Relaxed structures: Fm-3m CsF(110) on P3221 SiO2(10-11)

4 cells of CsF(110) on 3 of SiO2(10-11), with [1-1-2] along [2-1-1-3]; the film is strained by +0.3% and −0.4% in the plane and +0.2% along its normal. The learned potential PET-MAD placed the film on the substrate, for up to three pairs of terminations. DFT then relaxed up to 6 Å on each side of the interface, with the rest of the substrate held and the rest of the film rigid, and the same atoms of each slab alone.

The interface (36 Cs, 36 F, 108 O and 54 Si atoms), relaxed in r2SCAN+rVV10:
234
Lattice="2.437 6.8404 0 -12.185 6.8404 0 0 0 51.2" pbc="T T F"
O -8.968 6.982 6.551
O -4.094 6.982 6.551
O 0.78 6.982 6.551
O -6.568 5.485 6.698
O -1.694 5.485 6.698
O -9.005 12.325 6.698
Si -7.606 6.693 7.162
Si -2.732 6.693 7.162
Si 2.142 6.693 7.162
O -3.172 3.316 7.283
O -10.483 10.157 7.283
O -5.609 10.157 7.283
Si -6.869 4.304 7.741
Si -1.995 4.304 7.741
Si -9.306 11.144 7.741
O -11.675 7.887 7.896
O -6.801 7.887 7.896
O -1.927 7.887 7.896
Si -4.204 2.579 8.289
Si 0.67 2.579 8.289
O -5.615 3.442 8.306
O -0.741 3.442 8.306
Si -6.641 9.419 8.289
O -8.052 10.282 8.306
O -7.765 5.482 8.74
O -2.891 5.482 8.74
O -10.202 12.323 8.74
O -3.419 2.608 9.738
O -10.73 9.449 9.738
O -5.856 9.449 9.738
Si -8.576 5.924 10.13
Si -3.702 5.924 10.13
Si 1.172 5.924 10.13
O -8.772 7.538 10.109
O -3.898 7.538 10.109
O 0.976 7.538 10.109
O -5.158 5.261 10.332
O -0.284 5.261 10.332
O -7.595 12.101 10.332
Si -2.355 1.904 10.748
Si -9.666 8.745 10.748
Si -4.792 8.745 10.748
O -1.33 3.045 11.327
O -7.618 5.372 11.306
O -2.744 5.372 11.306
O -8.641 9.886 11.327
O -3.767 9.886 11.327
O -10.055 12.213 11.306
Si -6.179 4.657 11.454
Si -1.305 4.657 11.454
Si -8.616 11.497 11.454
O -10.51 8.105 11.964
O -5.636 8.105 11.964
O -0.762 8.105 11.964
O -5.636 5.041 12.922
O -0.762 5.041 12.922
O -8.073 11.881 12.922
Si -11.053 8.488 13.432
Si -6.179 8.488 13.432
Si -1.305 8.488 13.432
O -0.345 1.033 13.627
O -3.767 3.26 13.559
O 1.107 3.26 13.559
O -7.656 7.874 13.627
O -2.782 7.874 13.627
O -6.204 10.1 13.559
Si -4.701 4.455 14.104
Si 0.173 4.455 14.104
Si -7.138 11.295 14.104
O -8.641 5.65 14.649
O -3.767 5.65 14.649
O 1.107 5.65 14.649
O -10.093 7.877 14.581
O -5.219 7.877 14.581
O -0.345 7.877 14.581
Si -8.616 7.262 14.776
Si -3.742 7.262 14.776
Si 1.132 7.262 14.776
O -5.636 3.869 15.285
O -0.762 3.869 15.285
O -8.073 10.709 15.285
O -0.762 0.805 16.244
O -8.073 7.645 16.244
O -3.199 7.645 16.244
Si -6.179 4.253 16.754
Si -1.305 4.253 16.754
Si -8.616 11.093 16.754
O -2.782 3.638 16.949
O -6.204 5.864 16.88
O -1.33 5.864 16.88
O -10.093 10.478 16.949
O -5.219 10.478 16.949
O -8.641 12.705 16.88
Si -12.012 7.059 17.425
Si -7.138 7.059 17.425
Si -2.264 7.059 17.425
O -5.219 3.641 17.902
O -0.345 3.641 17.902
O -7.656 10.481 17.902
O -11.078 8.255 17.97
O -6.204 8.255 17.97
O -1.33 8.255 17.97
Si -3.742 3.026 18.097
Si -11.053 9.866 18.097
Si -6.179 9.866 18.097
O -8.073 6.474 18.607
O -3.199 6.474 18.607
O 1.675 6.474 18.607
O -3.199 3.41 19.565
O -10.51 10.25 19.565
O -5.636 10.25 19.565
Si -8.608 6.81 20.105
Si 1.12 6.761 20.095
Si -3.69 6.885 20.073
O -8.727 8.412 20.21
O -3.725 8.503 20.236
O -1.449 1.526 20.257
O -0.313 6.032 20.286
O -5.174 6.269 20.256
O -10.006 6.065 20.371
Si -2.381 2.726 20.784
Si -9.66 9.6 20.774
Si -4.693 9.698 20.752
O -2.758 6.211 21.196
O 2.136 6.199 21.206
O -7.56 6.336 21.266
O -1.47 3.897 21.41
O -6.235 4.076 21.377
Si -6.106 5.693 21.423
O -8.71 10.751 21.37
Si -1.314 5.511 21.451
Si -8.614 12.366 21.502
O -3.433 2.095 21.846
O -10.679 8.973 21.865
O -5.651 9.034 21.876
O -0.829 5.934 22.912
O -5.322 6.135 22.876
O -8.155 12.728 22.986
O -3.03 8.125 23.323
Si -1.638 9.011 23.319
Si -11.248 9.327 23.337
Si -6.343 9.362 23.313
O -7.814 8.697 23.39
O 0.93 4.078 23.511
O -0.533 1.849 23.569
O -4.321 3.734 23.649
O -6.344 10.927 23.551
Si -4.353 7.352 23.809
Si -0.037 5.236 24.186
O -5.407 8.453 24.333
Si -7.32 12.076 24.255
Si -5.102 4.951 24.358
O -0.618 8.458 24.442
O -10.246 8.665 24.446
Si -8.748 8.075 24.546
O 1.037 6.412 24.632
O -8.72 6.488 24.6
Si -1.509 1.161 24.651
O -4.056 6.156 24.857
O -6.374 4.658 25.145
O -0.9 4.718 25.37
O -8.114 11.562 25.486
F -8.189 8.556 25.969
F -1.09 1.625 26.119
Cs -10.721 10.485 26.907
Cs -2.299 6.083 27.436
Cs -4.558 10.003 27.436
Cs -9.524 6.357 27.711
F -4.667 4.643 28.02
F -9.189 11.867 28.651
F -3.388 8.184 29.605
F -8.168 4.697 29.713
F -10.627 8.252 29.725
Cs -3.36 3.022 29.797
F -0.994 4.887 29.765
Cs -5.776 6.462 29.789
Cs 1.388 6.697 29.877
Cs -8.197 9.793 29.978
Cs 0.281 3.13 31.78
F -4.605 4.76 31.812
Cs -9.535 6.444 31.839
Cs -2.203 6.491 31.871
Cs -4.564 9.885 31.857
F -9.492 11.621 31.927
F -2.211 1.406 31.994
F -6.995 8.113 31.959
Cs -3.396 3.059 33.999
F -8.27 4.769 33.999
F -0.959 4.769 33.999
Cs -5.833 6.479 33.999
Cs 1.478 6.479 33.999
F -10.707 8.189 33.999
F -3.396 8.189 33.999
Cs -8.27 9.899 33.999
F -2.178 1.349 36.107
Cs 0.259 3.059 36.107
F -4.615 4.769 36.107
Cs -9.489 6.479 36.107
Cs -2.178 6.479 36.107
F -7.052 8.189 36.107
Cs -4.615 9.899 36.107
F -9.489 11.609 36.107
Cs -3.396 3.059 38.215
F -8.27 4.769 38.215
F -0.959 4.769 38.215
Cs -5.833 6.479 38.215
Cs 1.478 6.479 38.215
F -10.707 8.189 38.215
F -3.396 8.189 38.215
Cs -8.27 9.899 38.215
F -2.181 1.345 40.297
F -4.618 4.766 40.297
F -7.055 8.186 40.297
F -9.492 11.606 40.297
Cs 0.248 3.058 40.353
Cs -9.5 6.478 40.353
Cs -2.189 6.478 40.353
Cs -4.626 9.898 40.353
Cs -3.384 3.063 42.449
Cs -5.821 6.484 42.449
Cs 1.49 6.484 42.449
Cs -8.258 9.904 42.449
F -8.266 4.772 42.6
F -0.955 4.772 42.6
F -10.703 8.192 42.6
F -3.392 8.192 42.6
F -2.171 1.349 44.372
F -4.607 4.769 44.372
F -7.045 8.189 44.372
F -9.482 11.609 44.372
Cs 0.266 3.061 44.57
Cs -9.482 6.481 44.57
Cs -2.171 6.481 44.57
Cs -4.608 9.901 44.57

The strained slab of Fm-3m CsF(110) alone (36 Cs and 36 F atoms), relaxed in r2SCAN+rVV10:
72
Lattice="2.437 6.8404 0 -12.185 6.8404 0 0 0 30.24" pbc="T T F"
Cs 0.223 3.062 6.708
Cs -9.526 6.484 6.711
Cs -2.221 6.479 6.707
Cs -4.655 9.902 6.709
F -2.219 1.353 6.859
F -4.657 4.774 6.865
F -7.092 8.195 6.868
F -9.529 11.615 6.865
F -8.311 4.772 8.66
F -1 4.771 8.657
F -10.748 8.192 8.661
F -3.437 8.19 8.66
Cs -3.438 3.061 8.79
Cs -5.875 6.483 8.796
Cs 1.434 6.485 8.79
Cs -8.312 9.905 8.794
Cs 0.214 3.062 10.903
Cs -9.535 6.481 10.903
Cs -2.221 6.481 10.902
Cs -4.659 9.901 10.901
F -2.223 1.352 10.959
F -4.659 4.772 10.959
F -7.098 8.193 10.96
F -9.535 11.614 10.959
Cs -3.445 3.061 13.027
F -8.319 4.771 13.027
F -1.008 4.771 13.027
Cs -5.882 6.481 13.027
Cs 1.429 6.481 13.027
F -10.756 8.191 13.027
F -3.445 8.191 13.027
Cs -8.319 9.901 13.027
F -2.227 1.351 15.135
Cs 0.211 3.061 15.135
F -4.663 4.771 15.135
Cs -9.537 6.481 15.135
Cs -2.227 6.481 15.135
F -7.1 8.191 15.135
Cs -4.663 9.902 15.135
F -9.537 11.612 15.135
Cs -3.445 3.061 17.244
F -8.319 4.771 17.244
F -1.008 4.771 17.244
Cs -5.882 6.481 17.244
Cs 1.429 6.481 17.244
F -10.756 8.191 17.244
F -3.445 8.191 17.244
Cs -8.319 9.901 17.244
F -2.23 1.348 19.325
F -4.667 4.768 19.325
F -7.104 8.188 19.325
F -9.541 11.608 19.325
Cs 0.199 3.06 19.382
Cs -9.549 6.48 19.382
Cs -2.238 6.48 19.382
Cs -4.675 9.9 19.382
Cs -3.433 3.066 21.478
Cs -5.87 6.486 21.478
Cs 1.441 6.486 21.478
Cs -8.307 9.906 21.478
F -8.315 4.774 21.628
F -1.004 4.774 21.628
F -10.752 8.194 21.628
F -3.441 8.194 21.628
F -2.219 1.351 23.401
F -4.656 4.771 23.401
F -7.093 8.191 23.401
F -9.53 11.612 23.401
Cs 0.217 3.063 23.598
Cs -9.531 6.483 23.598
Cs -2.22 6.483 23.598
Cs -4.657 9.903 23.598

The interface (36 Cs, 36 F, 108 O and 54 Si atoms), relaxed in r2SCAN+rVV10:
234
Lattice="2.437 6.8404 0 -12.185 6.8404 0 0 0 53.76" pbc="T T F"
O -0.618 2.595 6.593
O -7.929 9.435 6.593
O -3.055 9.435 6.593
Si -1.241 3.105 7.886
Si -8.552 9.945 7.886
Si -3.678 9.945 7.886
O -6.097 4.836 8.085
O -1.223 4.836 8.085
O -8.534 11.677 8.085
O -2.802 2.795 8.273
O -10.113 9.635 8.273
O -5.239 9.635 8.273
Si -6.719 5.871 9.048
Si -1.845 5.871 9.048
Si -9.156 12.712 9.048
O -11.034 7.322 9.144
O -6.16 7.322 9.144
O -1.286 7.322 9.144
Si -3.779 2.146 9.335
O -0.416 2.668 9.282
Si -11.091 8.986 9.335
Si -6.216 8.986 9.335
O -7.727 9.509 9.282
O -2.853 9.509 9.282
O -8.015 5.514 9.891
O -3.141 5.514 9.891
O 1.733 5.514 9.891
O -3.243 2.411 10.842
O -10.554 9.251 10.842
O -5.68 9.251 10.842
Si -8.625 5.906 11.365
Si -3.751 5.906 11.365
Si 1.123 5.906 11.365
O -5.261 5.304 11.46
O -0.387 5.304 11.46
O -8.641 7.499 11.468
O -3.767 7.499 11.468
O 1.107 7.499 11.468
O -7.698 12.145 11.46
Si -2.279 1.862 11.994
Si -9.59 8.702 11.994
Si -4.716 8.702 11.994
O -1.33 3.045 12.539
O -7.673 5.252 12.48
O -2.799 5.252 12.48
O -8.641 9.886 12.539
O -3.767 9.886 12.539
O -10.11 12.092 12.48
Si -6.179 4.657 12.666
Si -1.305 4.657 12.666
Si -8.616 11.497 12.666
O -10.51 8.105 13.176
O -5.636 8.105 13.176
O -0.762 8.105 13.176
O -5.636 5.041 14.134
O -0.762 5.041 14.134
O -8.073 11.881 14.134
Si -11.053 8.488 14.644
Si -6.179 8.488 14.644
Si -1.305 8.488 14.644
O -0.345 1.033 14.839
O -3.767 3.26 14.771
O 1.107 3.26 14.771
O -7.656 7.874 14.839
O -2.782 7.874 14.839
O -6.204 10.1 14.771
Si -4.701 4.455 15.316
Si 0.173 4.455 15.316
Si -7.138 11.295 15.316
O -10.093 7.877 15.792
O -5.219 7.877 15.792
O -0.345 7.877 15.792
O -8.641 5.65 15.861
O -3.767 5.65 15.861
O 1.107 5.65 15.861
Si -8.616 7.262 15.987
Si -3.742 7.262 15.987
Si 1.132 7.262 15.987
O -5.636 3.869 16.497
O -0.762 3.869 16.497
O -8.073 10.709 16.497
O -0.762 0.805 17.456
O -8.073 7.645 17.456
O -3.199 7.645 17.456
Si -6.179 4.253 17.965
Si -1.305 4.253 17.965
Si -8.616 11.093 17.965
O -6.204 5.864 18.092
O -1.33 5.864 18.092
O -8.641 12.705 18.092
O -2.782 3.638 18.16
O -10.093 10.478 18.16
O -5.219 10.478 18.16
Si -12.012 7.059 18.637
Si -7.138 7.059 18.637
Si -2.264 7.059 18.637
O -5.219 3.641 19.114
O -0.345 3.641 19.114
O -7.656 10.481 19.114
O -11.078 8.255 19.182
O -6.204 8.255 19.182
O -1.33 8.255 19.182
Si -3.742 3.026 19.309
Si -11.053 9.866 19.309
Si -6.179 9.866 19.309
O -8.073 6.474 19.819
O -3.199 6.474 19.819
O 1.675 6.474 19.819
O -3.199 3.41 20.777
O -10.51 10.25 20.777
O -5.636 10.25 20.777
Si -8.718 6.885 21.229
Si -3.807 6.932 21.233
Si 1.065 6.922 21.228
O -10.221 6.29 21.302
O -5.333 6.401 21.337
O -0.465 6.412 21.348
O -1.27 1.667 21.4
O -3.742 8.515 21.421
O -8.72 8.456 21.495
Si -2.221 2.872 21.949
Si -9.632 9.698 22.024
Si -4.679 9.725 21.976
O -6.122 4.116 22.288
O -1.253 4.115 22.287
O -8.593 10.887 22.356
Si -6.148 5.679 22.54
Si -1.282 5.681 22.549
O -7.784 6.222 22.526
O 1.964 6.191 22.506
O -2.898 6.27 22.546
Si -8.597 12.46 22.538
O -3.074 2.381 23.191
O -5.541 9.281 23.236
O -10.538 9.331 23.281
O -0.484 6.038 23.891
O -10.222 6.051 23.854
O -5.363 6.089 23.88
Si -8.659 6.06 24.281
Si -3.807 6.055 24.334
Si 1.089 6.088 24.279
O -3.178 4.623 24.532
O -7.997 4.662 24.596
Si -3.476 2.995 24.682
O -10.443 11.542 24.658
O -0.857 0.603 24.814
O -2.613 9.655 24.82
Si -10.778 9.917 24.835
Si -5.872 9.877 24.76
O -8.187 7.338 24.984
O -7.428 9.744 25.027
O -0.123 2.969 25.226
O -3.321 7.24 25.176
O -2.537 2.358 25.764
O -9.778 9.217 25.826
O -4.926 9.187 25.808
Si -3.357 8.741 26.033
Si -1.011 1.806 26.057
Si -8.235 8.684 26.056
O -0.629 1.255 27.415
O -7.674 8.39 27.433
O -2.675 8.745 27.382
Cs -3.898 2.672 30.042
F -0.975 4.818 30.132
Cs -6.201 6.409 30.053
Cs 1.416 6.523 30.079
Cs -8.471 9.756 30.141
F -6.078 11.47 30.222
F -10.79 8.106 30.444
F -3.821 7.929 30.469
F -4.907 4.587 32.021
F -0.01 8.069 32.094
F -9.724 11.511 32.14
Cs -0.011 3.015 32.153
Cs -2.42 6.211 32.175
F -7.305 8.037 32.164
Cs -9.708 6.303 32.288
Cs -4.908 9.784 32.267
Cs -3.666 2.892 34.281
Cs -6.049 6.326 34.284
Cs 1.212 6.358 34.284
F -10.988 8.063 34.349
Cs -8.558 9.749 34.312
F -1.223 4.608 34.387
F -3.631 8.023 34.353
F -6.083 11.461 34.426
Cs 0 2.91 36.423
F -4.874 4.62 36.423
Cs -9.748 6.33 36.423
Cs -2.437 6.33 36.423
F -7.311 8.04 36.423
F 0 8.04 36.423
Cs -4.874 9.75 36.423
F -9.748 11.46 36.423
Cs -3.655 2.91 38.531
F -1.218 4.62 38.531
Cs -6.093 6.33 38.531
Cs 1.219 6.33 38.531
F -10.966 8.04 38.531
F -3.655 8.04 38.531
Cs -8.529 9.75 38.531
F -6.093 11.46 38.531
Cs 0 2.91 40.639
F -4.874 4.62 40.639
Cs -9.748 6.33 40.639
Cs -2.437 6.33 40.639
F -7.311 8.04 40.639
F 0 8.04 40.639
Cs -4.874 9.75 40.639
F -9.748 11.46 40.639
F -1.222 4.617 42.721
F -10.97 8.037 42.721
F -3.659 8.037 42.721
F -6.096 11.457 42.721
Cs -3.667 2.909 42.778
Cs -6.104 6.329 42.778
Cs 1.207 6.329 42.778
Cs -8.541 9.749 42.778
Cs 0.012 2.914 44.874
Cs -9.736 6.335 44.874
Cs -2.424 6.335 44.874
Cs -4.862 9.755 44.874
F -4.87 4.623 45.024
F -7.307 8.043 45.024
F 0.004 8.043 45.024
F -9.744 11.463 45.024
F -1.211 4.62 46.797
F -10.959 8.04 46.797
F -3.648 8.04 46.797
F -6.085 11.46 46.797
Cs -3.649 2.912 46.994
Cs -6.086 6.332 46.994
Cs 1.225 6.332 46.994
Cs -8.523 9.752 46.994
